Relaxed structures from a DFT study of these cases:
- a Si dangling bond (backed by three O) with added F near the interface of SiO2 on Si(001) (model 4)
- a Si dangling bond (backed by three O) near the interface of SiO2 on Si(001) (model 4)

They can include metastable forms and reference structures, such as a clean host or a free molecule. Learned potentials proposed many of the starting structures, and made any amorphous part.

A periodic cell (FH6O109Si165, charge -1), relaxed in r2SCAN:
281
Lattice="11.5491 0 0 0 11.5491 0 0.6552 -0.0234 34.7783" pbc="T T T"
Si 10.499 0.005 0.227
O 7.763 7.321 0.248
Si 6.178 11.194 0.357
O 9.937 1.496 0.534
Si 6.197 7.699 0.496
Si 1.337 3.952 0.781
Si 1.32 11.544 0.777
O 6.256 1.181 0.907
Si 10.49 4.198 0.912
Si 1.495 7.692 1.048
O 5.547 6.331 1.086
Si 10.646 7.708 1.052
O 9.715 10.756 1.405
O 5.917 3.76 1.682
Si 1.873 1.95 2.013
Si 9.832 2.268 2.009
Si 6.008 9.52 2.005
Si 5.985 2.185 2.168
Si 1.993 5.719 2.224
Si 1.945 9.689 2.163
Si 5.857 5.292 2.287
Si 9.96 5.907 2.346
Si 9.886 9.438 2.365
Si 3.915 1.875 3.329
Si 4.015 9.591 3.342
Si 7.938 1.94 3.446
Si 0.093 1.918 3.53
Si 7.887 5.719 3.475
Si 7.841 9.5 3.507
Si 3.93 5.627 3.574
Si 0.206 9.624 3.737
Si 0.224 5.748 3.759
Si 4.003 11.511 4.749
Si 3.986 7.665 4.787
Si 7.895 11.511 4.783
Si 3.93 3.7 4.879
Si 7.913 3.813 4.877
Si 7.82 7.612 4.888
Si 0.16 0.039 4.965
Si 0.15 3.773 4.983
Si 0.204 7.685 5.046
Si 5.938 11.534 6.138
Si 5.921 3.782 6.175
Si 5.883 7.65 6.207
Si 2.135 11.53 6.239
Si 2.08 3.751 6.313
Si 9.771 3.805 6.306
Si 2.156 7.674 6.304
Si 9.751 7.653 6.268
Si 9.753 11.521 6.256
Si 5.918 9.603 7.538
Si 5.939 1.88 7.566
Si 9.758 1.876 7.642
Si 2.115 5.716 7.622
Si 5.902 5.713 7.555
Si 9.774 5.739 7.631
Si 2.119 9.612 7.632
Si 9.76 9.584 7.606
Si 2.11 1.856 7.669
Si 7.824 5.734 8.937
Si 7.825 9.581 8.938
Si 4.048 1.894 8.988
Si 7.831 1.889 8.979
Si 11.7 1.865 8.985
Si 4.029 5.713 8.981
Si 11.716 5.73 8.961
Si 4.045 9.607 8.986
Si 11.702 9.577 8.958
Si 7.841 3.835 10.322
Si 11.706 3.811 10.332
Si 4.035 7.647 10.328
Si 11.714 7.643 10.325
Si 7.834 7.651 10.306
Si 7.83 11.492 10.305
Si 11.678 11.493 10.335
Si 4.039 3.812 10.368
Si 4.04 11.532 10.352
Si 2.083 3.807 11.694
Si 5.965 3.837 11.736
Si 9.766 3.844 11.687
Si 2.098 7.624 11.679
Si 5.947 7.638 11.714
Si 9.767 7.647 11.666
Si 2.074 11.495 11.658
Si 5.96 11.526 11.718
Si 9.734 11.511 11.677
Si 2.05 1.864 13.015
Si 9.702 1.911 13.02
Si 2.097 9.562 13
Si 5.922 9.579 13.036
Si 9.765 9.573 13.012
Si 6.019 1.911 13.078
Si 2.097 5.715 13.089
Si 5.974 5.739 13.14
Si 9.774 5.755 13.089
Si 4.031 1.805 14.283
Si 11.619 1.89 14.329
Si 11.718 9.593 14.328
Si 3.994 9.505 14.387
Si 7.846 9.611 14.369
Si 4.025 5.689 14.475
Si 7.897 5.775 14.548
Si 11.704 5.768 14.451
Si 7.896 1.999 14.562
Si 3.979 3.656 15.687
Si 11.61 3.783 15.727
Si 4.053 11.452 15.667
Si 7.925 11.508 15.742
Si 11.696 11.517 15.669
Si 3.984 7.626 15.826
Si 11.703 7.747 15.777
Si 7.832 7.771 15.818
Si 8.004 3.94 16.078
Si 2.106 0.285 16.894
Si 2.017 3.364 16.865
Si 5.983 0.043 17.017
Si 9.776 8.141 17.086
Si 9.841 11.26 17.083
O 6.788 3.998 17.212
Si 5.912 7.601 17.177
Si 2.041 7.71 17.175
O 2.045 1.829 17.444
Si 5.434 3.113 17.43
Si 9.962 3.965 17.418
O 5.94 1.579 17.537
O 9.836 9.7 17.616
H 5.949 6.258 17.81
O 1.975 4.33 18.163
O 2.155 10.892 18.206
O 6.072 10.639 18.348
O 9.91 0.714 18.376
O 9.75 7.205 18.422
Si 1.858 5.88 18.598
O 4.634 3.32 18.828
Si 2.438 9.416 18.804
Si 5.593 9.174 18.878
Si 9.84 2.225 18.999
Si 10.355 5.793 18.974
O 4.003 9.253 19.183
O 0.391 6.006 19.287
O 3.121 6.112 19.564
O 8.429 2.377 19.787
O 11.032 2.483 20.083
O 1.634 9.445 20.211
O 6.329 8.807 20.281
H 10.163 9.628 20.325
Si 4.573 2.813 20.373
O 9.65 5.535 20.408
O 5.423 6.369 20.718
O 0.902 0.447 20.777
O 3.61 1.584 20.819
O 6.031 2.274 20.759
Si 3.953 5.727 20.882
Si 7.561 2.438 21.149
O 4.108 4.142 21.167
Si 6.321 7.568 21.337
Si 11.699 1.75 21.368
Si 1.377 10.557 21.374
O 7.825 7.059 21.536
Si 9.299 6.437 21.721
Si 10.343 9.264 21.734
O 7.722 3.844 21.937
O 10.359 7.643 21.894
O 3.097 6.361 22.076
O 8.013 1.285 22.193
O 1.012 2.822 22.236
O 2.736 10.946 22.171
Si 3.629 0.769 22.268
O 11.757 9.887 22.28
O 10.598 1.133 22.363
H 4.99 0.377 22.623
O 9.082 9.872 22.556
O 5.672 7.976 22.753
O 9.348 5.492 23.041
Si 9.273 1.391 23.225
O 3.049 1.777 23.409
Si 8.445 4.181 23.352
Si 1.92 2.926 23.602
Si 2.831 5.993 23.62
O 9.318 2.898 23.823
O 2.559 4.405 23.772
O 1.531 6.858 24.05
Si 8.732 10.253 24.09
Si 5.383 7.549 24.29
O 7.148 10.158 24.34
O 9.164 0.255 24.354
O 4.184 6.462 24.401
O 7.346 4.46 24.496
O 1.052 2.638 24.942
O 6.741 6.936 24.935
O 9.549 9.224 25.008
O 5.027 8.882 25.135
Si 0.89 7.069 25.516
Si 6.117 10.009 25.581
Si 7.226 5.574 25.661
O 11.131 6.132 25.725
O 11.962 8.598 25.825
O 5.251 2.422 25.93
O 5.317 11.38 25.862
H 5.482 3.299 26.263
Si 10.465 9.049 26.325
O 8.639 5.692 26.404
Si 0.95 2.31 26.526
O 2.077 6.565 26.49
O 6.114 5.11 26.75
Si 5.524 1.118 26.831
O 11.273 1.297 26.787
Si 10.037 6.265 26.939
O 6.998 9.541 26.864
O 2.301 1.572 26.998
O 10.395 10.421 27.128
O 9.894 7.849 27.25
O 7.029 1.039 27.406
O 0.758 3.63 27.432
Si 10.659 0.265 27.87
O 2.713 10.692 27.924
Si 2.594 6.597 28.015
O 4.539 1.035 28.134
Si 5.718 5.912 28.131
O 4.122 6.118 28.105
O 6.539 7.294 28.142
Si 2.955 0.728 28.201
O 10.596 5.437 28.198
O 4.885 9.26 28.236
Si 6.459 8.899 28.262
O 9.357 0.961 28.491
O 2.47 8.126 28.502
Si 11.929 4.642 28.642
Si 3.372 9.439 28.701
Si 7.828 1.35 28.77
O 1.635 5.641 28.889
O 7.644 2.917 29.113
O 11.643 11.455 29.093
O 6.112 5.024 29.386
O 7.248 9.565 29.493
O 2.305 1.105 29.655
O 7.275 0.534 30.041
O 11.667 3.887 30.034
F 8.702 6.708 30.015
Si 6.753 3.774 30.151
Si 0.954 0.46 30.336
O 3.431 9.754 30.267
H 7.957 7.044 30.59
O 5.479 2.933 30.735
Si 7.308 10.614 30.725
O 11.613 1.54 31.135
Si 11.653 3.124 31.449
O 7.669 4.198 31.408
O 6.88 7.555 31.369
O 1.325 10.81 31.362
Si 2.544 9.771 31.599
O 8.676 10.574 31.613
O 6.03 10.544 31.71
O 2.012 8.301 32.029
O 4.37 7.131 32.221
Si 5.025 2.627 32.259
O 1.424 3.325 32.341
O 4.527 1.106 32.376
O 10.425 3.614 32.368
Si 5.984 7.1 32.542
O 3.584 10.259 32.732
Si 4.941 11.131 32.736
O 3.897 3.666 32.753
O 2.201 5.746 32.818
Si 2.906 7.206 32.85
Si 7.171 4.269 32.954
O 6.28 5.587 33.145
Si 9.215 10.302 33.109
O 6.292 2.923 33.23
Si 2.455 4.19 33.219
O 9.559 8.728 33.169
O 10.094 6.108 33.277
O 10.602 11.072 33.54
Si 9.997 4.513 33.649
O 6.123 8.063 33.9
O 8.436 4.202 33.956
Si 9.771 7.457 34.127
O 8.102 10.792 34.194
H 2.752 0.037 34.31
O 5.481 11.097 34.256
O 2.936 7.684 34.398

A periodic cell (FH6O109Si165, net moment 1 μB), relaxed in r2SCAN:
281
Lattice="11.5491 0 0 0 11.5491 0 0.6552 -0.0234 34.7783" pbc="T T T"
O 7.784 7.363 0.241
Si 10.535 0.035 0.26
Si 6.157 11.233 0.324
O 9.993 1.539 0.544
Si 6.225 7.736 0.522
Si 1.341 3.957 0.779
Si 1.35 11.539 0.787
O 6.241 1.214 0.896
Si 10.487 4.237 0.906
Si 10.669 7.751 1.04
O 5.576 6.358 1.089
Si 1.527 7.692 1.102
O 9.756 10.83 1.475
O 5.921 3.782 1.689
Si 1.884 1.957 2.015
Si 9.846 2.302 2.015
Si 5.999 9.568 2.001
Si 5.988 2.204 2.165
Si 1.953 9.7 2.199
Si 5.865 5.313 2.291
Si 1.988 5.705 2.256
Si 9.964 5.952 2.341
Si 9.896 9.47 2.374
Si 3.919 1.888 3.337
Si 7.945 1.953 3.443
Si 4.024 9.601 3.36
Si 0.103 1.93 3.538
Si 7.898 5.738 3.483
Si 7.841 9.522 3.501
Si 3.935 5.639 3.584
Si 0.213 5.751 3.775
Si 0.21 9.626 3.762
Si 3.99 7.672 4.799
Si 4.011 11.523 4.758
Si 7.898 11.529 4.784
Si 3.943 3.708 4.887
Si 7.916 3.825 4.875
Si 7.815 7.635 4.888
Si 0.157 0.052 4.974
Si 0.15 3.78 4.997
Si 0.199 7.688 5.064
Si 5.944 11.543 6.143
Si 5.929 3.789 6.183
Si 5.888 7.659 6.216
Si 2.138 11.537 6.24
Si 2.087 3.764 6.317
Si 9.769 3.808 6.313
Si 2.16 7.678 6.312
Si 9.743 7.661 6.275
Si 9.752 11.529 6.262
Si 5.92 9.612 7.542
Si 5.942 1.885 7.571
Si 9.757 1.883 7.649
Si 2.115 5.723 7.63
Si 5.905 5.718 7.559
Si 9.77 5.745 7.635
Si 2.116 9.619 7.633
Si 9.759 9.594 7.612
Si 2.11 1.862 7.667
Si 7.822 5.735 8.943
Si 7.824 9.583 8.943
Si 4.049 1.898 8.986
Si 7.83 1.891 8.984
Si 11.701 1.87 8.984
Si 4.032 5.718 8.983
Si 11.714 5.732 8.962
Si 4.045 9.609 8.985
Si 11.702 9.579 8.958
Si 7.84 3.835 10.325
Si 11.704 3.813 10.33
Si 4.033 7.65 10.326
Si 11.712 7.647 10.323
Si 7.834 7.654 10.307
Si 4.034 11.533 10.346
Si 7.829 11.496 10.307
Si 11.678 11.496 10.331
Si 4.035 3.813 10.365
Si 2.082 3.808 11.69
Si 5.958 3.835 11.735
Si 9.765 3.843 11.685
Si 2.098 7.621 11.675
Si 5.946 7.635 11.713
Si 9.768 7.643 11.663
Si 2.073 11.495 11.654
Si 5.954 11.525 11.716
Si 9.736 11.512 11.674
Si 2.046 1.864 13.007
Si 9.694 1.913 13.016
Si 2.1 9.559 12.992
Si 5.919 9.577 13.03
Si 9.765 9.573 13.001
Si 6.01 1.908 13.074
Si 2.095 5.713 13.086
Si 5.97 5.736 13.139
Si 9.771 5.754 13.086
Si 4.021 1.803 14.286
Si 11.616 1.891 14.323
Si 11.72 9.586 14.317
Si 11.702 5.763 14.447
Si 3.993 9.496 14.387
Si 7.848 9.605 14.36
Si 4.02 5.686 14.474
Si 7.896 5.767 14.545
Si 7.889 1.997 14.559
Si 11.694 11.512 15.646
Si 3.973 3.654 15.687
Si 11.593 3.78 15.723
Si 4.054 11.444 15.661
Si 7.924 11.503 15.725
Si 3.981 7.618 15.831
Si 11.708 7.743 15.765
Si 7.824 7.766 15.807
Si 7.999 3.935 16.088
Si 2.1 0.275 16.889
Si 2.004 3.358 16.861
Si 5.989 0.034 17.017
Si 9.776 8.134 17.067
Si 9.844 11.254 17.072
O 6.774 3.997 17.207
Si 5.913 7.596 17.18
Si 2.035 7.701 17.177
O 2.036 1.819 17.423
Si 5.425 3.105 17.436
Si 9.958 3.955 17.431
O 5.948 1.575 17.511
O 9.835 9.694 17.587
H 5.961 6.246 17.795
O 1.945 4.32 18.156
O 2.133 10.876 18.19
O 6.089 10.629 18.339
O 9.922 0.706 18.354
O 9.751 7.199 18.395
Si 1.846 5.87 18.6
O 4.605 3.288 18.818
Si 2.434 9.408 18.806
Si 5.599 9.169 18.886
Si 9.844 2.205 19.01
Si 10.344 5.794 18.977
O 4.006 9.261 19.151
O 0.38 6.002 19.288
O 3.131 6.097 19.531
O 8.428 2.333 19.78
O 11.043 2.458 20.078
O 1.645 9.426 20.213
O 6.326 8.8 20.283
H 10.142 9.665 20.343
Si 4.562 2.8 20.378
O 9.609 5.544 20.388
O 6.032 2.28 20.735
O 5.403 6.373 20.718
O 0.917 0.42 20.763
O 3.61 1.569 20.828
Si 3.936 5.723 20.877
Si 7.558 2.418 21.148
O 4.098 4.137 21.152
Si 11.685 1.7 21.371
Si 6.294 7.569 21.361
Si 1.383 10.537 21.384
O 7.795 7.051 21.568
Si 9.277 6.439 21.718
Si 10.33 9.268 21.744
O 7.755 3.828 21.912
O 10.343 7.642 21.854
O 3.038 6.347 22.04
O 7.98 1.262 22.197
O 2.74 10.93 22.177
Si 3.628 0.757 22.285
O 10.554 1.029 22.292
O 0.957 2.76 22.281
O 11.759 9.864 22.279
H 4.991 0.372 22.637
O 9.074 9.846 22.588
O 5.604 7.996 22.746
O 9.371 5.478 23.019
Si 9.268 1.342 23.201
Si 8.501 4.144 23.325
O 3.038 1.769 23.413
Si 1.897 2.902 23.627
Si 2.754 5.989 23.588
O 9.4 2.863 23.746
O 2.509 4.396 23.736
O 1.429 6.836 23.981
Si 8.741 10.222 24.131
Si 5.328 7.525 24.283
O 9.157 0.237 24.357
O 4.09 6.48 24.373
O 7.173 10.088 24.421
O 7.427 4.363 24.493
O 6.678 6.81 24.813
O 1.083 2.622 24.998
O 9.605 9.215 25.028
O 5.044 8.828 25.182
Si 0.816 7.012 25.467
Si 7.169 5.498 25.611
O 11.021 6.116 25.668
Si 6.18 9.88 25.696
O 5.309 2.275 25.852
O 11.977 8.547 25.858
O 5.385 11.246 26.014
H 5.481 3.181 26.143
O 8.519 5.758 26.431
O 1.984 6.384 26.384
Si 10.492 9.038 26.363
Si 0.966 2.289 26.581
O 6.038 4.941 26.631
O 11.247 1.322 26.823
Si 5.577 1.055 26.867
Si 9.96 6.258 26.907
O 7.081 9.351 26.923
O 2.272 1.482 27.062
O 10.419 10.419 27.159
O 9.926 7.833 27.285
O 7.075 1.048 27.467
O 0.801 3.624 27.486
O 5.791 7.323 27.732
Si 10.661 0.269 27.902
Si 5.49 5.788 27.936
Si 2.582 6.441 27.879
O 3.893 5.515 28.009
O 2.899 10.616 27.956
O 10.473 5.358 28.149
Si 3.021 0.661 28.23
O 4.573 1.093 28.158
O 2.889 7.98 28.176
Si 6.632 8.711 28.386
O 9.387 0.982 28.57
Si 11.865 4.676 28.621
Si 3.561 9.337 28.712
O 5.145 9.424 28.701
Si 7.865 1.437 28.807
O 1.446 5.815 28.854
F 7.708 7.59 28.991
O 7.675 3.032 29.052
O 11.679 11.451 29.103
O 6.177 5.185 29.272
O 7.415 9.822 29.45
O 2.375 1.014 29.702
Si 6.752 3.904 30.044
O 11.638 3.965 30.049
O 7.317 0.771 30.172
Si 0.978 0.455 30.348
O 3.121 9.422 30.251
O 5.463 3.099 30.657
H 7.2 7.311 30.658
Si 7.375 10.783 30.697
O 11.649 1.582 31.107
O 7.659 4.375 31.316
Si 11.667 3.157 31.43
O 1.279 10.84 31.442
O 6.907 7.671 31.51
Si 2.461 9.756 31.637
O 6.087 10.592 31.68
O 8.718 10.721 31.655
Si 5.047 2.689 32.165
O 4.34 7.211 32.231
O 4.566 1.165 32.275
O 1.437 3.37 32.331
O 1.921 8.364 32.295
O 10.441 3.637 32.373
Si 5.912 7.123 32.621
O 3.618 10.314 32.623
Si 4.968 11.19 32.65
O 3.924 3.696 32.755
Si 7.187 4.321 32.869
O 2.223 5.774 32.876
Si 2.894 7.243 32.944
O 6.341 2.959 33.115
O 6.249 5.614 33.116
O 9.552 8.773 33.149
Si 9.232 10.363 33.122
Si 2.478 4.204 33.216
O 10.117 6.159 33.261
Si 10.007 4.558 33.628
O 10.631 11.083 33.595
O 8.431 4.28 33.895
O 6.131 8.093 33.923
Si 9.789 7.51 34.109
O 8.124 10.805 34.242
O 5.484 11.159 34.192
H 2.8 11.525 34.328
O 3.066 7.629 34.509

A periodic cell (FH6O109Si165, charge -1), relaxed in r2SCAN:
281
Lattice="11.5491 0 0 0 11.5491 0 0.6552 -0.0234 34.7783" pbc="T T T"
Si 10.468 0.033 0.254
O 7.754 7.354 0.265
Si 6.122 11.229 0.397
O 9.916 1.531 0.539
Si 6.197 7.74 0.543
Si 1.29 0.017 0.79
Si 1.334 3.967 0.786
O 6.229 1.219 0.922
Si 10.488 4.231 0.909
Si 10.633 7.749 1.032
O 5.537 6.376 1.123
Si 1.486 7.71 1.051
O 9.686 10.805 1.447
O 5.901 3.793 1.691
Si 1.859 1.968 2.024
Si 9.817 2.304 2.014
Si 5.989 9.557 2.041
Si 5.967 2.219 2.187
Si 1.981 5.737 2.23
Si 1.931 9.707 2.166
Si 5.845 5.319 2.313
Si 9.951 5.945 2.337
Si 9.871 9.463 2.373
Si 3.899 1.893 3.342
Si 3.993 9.604 3.362
Si 0.077 1.938 3.537
Si 7.926 1.964 3.453
Si 7.884 5.738 3.484
Si 7.834 9.514 3.526
Si 3.913 5.644 3.59
Si 0.194 9.636 3.743
Si 0.208 5.768 3.76
Si 3.971 7.678 4.804
Si 3.991 11.527 4.761
Si 7.887 11.531 4.791
Si 3.915 3.716 4.892
Si 7.906 3.831 4.886
Si 7.811 7.624 4.902
Si 0.148 0.053 4.968
Si 0.136 3.793 4.988
Si 0.195 7.698 5.055
Si 5.929 -0.004 6.145
Si 5.912 3.795 6.182
Si 5.873 7.66 6.217
Si 2.121 11.542 6.246
Si 2.065 3.764 6.321
Si 9.762 3.817 6.316
Si 2.144 7.684 6.318
Si 9.743 7.663 6.278
Si 9.745 11.533 6.263
Si 5.911 9.613 7.545
Si 5.932 1.89 7.571
Si 9.751 1.886 7.649
Si 2.106 5.725 7.633
Si 5.894 5.721 7.564
Si 9.767 5.748 7.641
Si 2.11 9.623 7.641
Si 9.754 9.594 7.614
Si 2.099 1.866 7.675
Si 7.817 5.739 8.945
Si 7.818 9.586 8.945
Si 4.041 1.9 8.992
Si 7.825 1.894 8.985
Si 11.692 1.87 8.993
Si 4.022 5.717 8.989
Si 11.709 5.734 8.971
Si 4.038 9.613 8.993
Si 11.694 9.583 8.967
Si 7.837 3.837 10.329
Si 11.701 3.814 10.34
Si 11.71 7.646 10.332
Si 4.031 7.651 10.333
Si 7.83 7.654 10.312
Si 7.825 11.496 10.31
Si 11.674 11.497 10.342
Si 4.035 3.815 10.374
Si 4.036 11.537 10.357
Si 2.08 3.806 11.699
Si 5.962 3.835 11.742
Si 9.761 3.842 11.693
Si 2.096 7.623 11.684
Si 5.944 7.636 11.72
Si 9.764 7.644 11.67
Si 2.072 11.495 11.662
Si 5.956 11.526 11.724
Si 9.73 11.511 11.683
Si 2.049 1.862 13.019
Si 9.698 1.909 13.027
Si 2.099 9.56 13.002
Si 5.921 9.577 13.04
Si 9.766 9.569 13.013
Si 6.018 1.91 13.085
Si 2.097 5.712 13.094
Si 5.974 5.736 13.146
Si 9.773 5.752 13.095
Si 4.03 1.8 14.288
Si 11.618 1.883 14.331
Si 11.72 9.585 14.328
Si 3.994 9.498 14.39
Si 7.849 9.601 14.367
Si 4.026 5.682 14.479
Si 11.704 5.76 14.455
Si 7.895 1.993 14.571
Si 7.898 5.766 14.555
Si 3.98 3.648 15.694
Si 11.609 3.773 15.728
Si 4.057 11.444 15.668
Si 7.932 11.494 15.738
Si 11.7 11.508 15.667
Si 3.988 7.618 15.829
Si 11.71 7.739 15.776
Si 7.836 7.764 15.82
Si 8.007 3.932 16.093
Si 2.11 0.269 16.895
Si 2.016 3.348 16.867
Si 5.993 0.026 17.013
Si 9.783 8.131 17.084
Si 9.847 11.249 17.081
O 6.786 3.993 17.222
Si 5.917 7.594 17.179
Si 2.047 7.692 17.177
O 2.043 1.812 17.441
Si 5.44 3.093 17.432
Si 9.971 3.952 17.428
O 5.971 1.568 17.514
O 9.842 9.69 17.612
H 5.955 6.246 17.801
O 1.96 4.309 18.167
O 2.161 10.872 18.202
O 6.075 10.629 18.347
O 9.918 0.701 18.371
O 9.765 7.193 18.416
Si 1.867 5.861 18.602
O 4.624 3.26 18.823
Si 2.446 9.397 18.804
Si 5.602 9.163 18.886
Si 9.857 2.207 19.008
Si 10.368 5.784 18.977
O 4.012 9.238 19.185
O 0.403 5.998 19.298
O 3.158 6.074 19.535
O 8.45 2.358 19.799
O 11.056 2.451 20.083
O 1.633 9.413 20.203
O 6.35 8.797 20.28
H 10.156 9.618 20.338
Si 4.591 2.768 20.378
O 9.641 5.524 20.397
O 6.053 2.227 20.74
O 5.456 6.359 20.695
O 0.931 0.418 20.782
O 3.622 1.555 20.847
Si 3.995 5.697 20.856
Si 7.574 2.402 21.159
O 4.161 4.116 21.152
Si 6.332 7.561 21.345
Si 11.71 1.711 21.373
Si 1.389 10.521 21.377
O 7.832 7.046 21.565
Si 9.307 6.417 21.723
Si 10.345 9.241 21.743
O 10.373 7.617 21.882
O 7.727 3.805 21.953
O 3.132 6.316 22.045
O 8.02 1.242 22.195
O 2.761 10.888 22.16
Si 3.632 0.722 22.289
O 10.601 1.067 22.342
O 1.001 2.788 22.253
O 11.765 9.858 22.28
O 9.083 9.828 22.575
H 4.996 0.351 22.654
O 5.65 7.977 22.742
O 9.382 5.451 23.023
Si 9.287 1.335 23.221
O 3.005 1.697 23.431
Si 8.487 4.14 23.353
Si 1.918 2.885 23.615
Si 2.87 5.929 23.585
O 2.62 4.338 23.742
O 9.362 2.849 23.799
O 1.549 6.764 23.981
Si 8.735 10.2 24.116
Si 5.385 7.533 24.284
O 9.178 0.208 24.358
O 4.2 6.426 24.38
O 7.16 10.1 24.383
O 7.429 4.419 24.527
O 6.756 6.898 24.867
O 1.041 2.657 24.962
O 9.571 9.172 25.022
O 5.048 8.831 25.179
Si 0.932 7.031 25.443
Si 7.257 5.577 25.643
O 0.507 8.591 25.633
O 11.18 6.083 25.686
Si 6.154 9.939 25.661
O 5.156 2.362 25.761
O 5.347 11.323 25.872
H 5.407 3.25 26.042
Si 10.612 9.053 26.249
O 8.655 5.827 26.375
O 2.103 6.566 26.445
Si 0.916 2.332 26.547
Si 5.475 1.125 26.747
O 6.137 5.063 26.695
O 11.123 1.481 26.848
Si 10.097 6.282 26.899
O 7.079 9.457 26.893
O 2.161 1.411 26.975
O 10.61 10.466 26.985
O 6.978 1.205 27.331
O 10.208 7.856 27.255
O 0.884 3.667 27.463
Si 10.641 0.28 27.821
O 4.483 1.105 28.043
O 3.918 5.503 28.034
Si 2.637 6.487 27.962
O 2.779 10.608 27.982
Si 5.522 5.734 28.062
O 5.746 7.296 28.128
Si 2.938 0.662 28.171
O 10.523 5.353 28.154
Si 6.636 8.698 28.319
O 5.157 9.596 28.336
F 8.006 7.793 28.413
O 2.933 7.989 28.43
O 9.245 0.74 28.456
Si 11.914 4.672 28.629
Si 7.769 1.299 28.721
Si 3.631 9.418 28.703
O 1.478 5.819 28.878
O 11.625 11.515 29.058
O 7.73 2.837 29.221
O 6.176 4.965 29.309
O 2.323 1.084 29.637
O 7.098 9.358 29.842
O 7.106 0.443 29.914
O 11.684 3.914 30.032
Si 6.763 3.74 30.145
Si 0.96 0.465 30.299
O 3.486 9.651 30.297
O 5.481 2.915 30.745
Si 7.214 10.648 30.78
H 7.02 8.014 30.873
O 11.642 1.549 31.131
O 1.316 10.781 31.294
Si 11.678 3.134 31.436
O 7.632 4.247 31.417
O 6.951 7.253 31.482
Si 2.542 9.76 31.567
O 8.608 10.701 31.654
O 6.008 10.617 31.857
O 1.992 8.3 32.04
O 4.36 7.122 32.239
Si 5.008 2.638 32.267
O 1.448 3.324 32.339
O 4.447 1.145 32.442
O 10.453 3.65 32.358
Si 5.92 7.016 32.664
O 3.921 3.726 32.757
O 2.181 5.754 32.829
O 3.521 10.28 32.751
Si 4.859 11.174 32.82
Si 2.875 7.214 32.86
Si 7.17 4.238 32.971
Si 9.155 10.357 33.131
O 6.297 2.891 33.228
Si 2.459 4.199 33.225
O 6.245 5.533 33.242
O 9.47 8.765 33.151
O 10.049 6.143 33.266
Si 10.005 4.539 33.638
O 10.556 11.086 33.577
O 8.449 4.189 33.949
O 6.123 8.059 33.917
Si 9.744 7.5 34.114
O 8.038 10.81 34.229
H 2.693 0.07 34.308
O 5.386 11.126 34.349
O 2.944 7.686 34.406
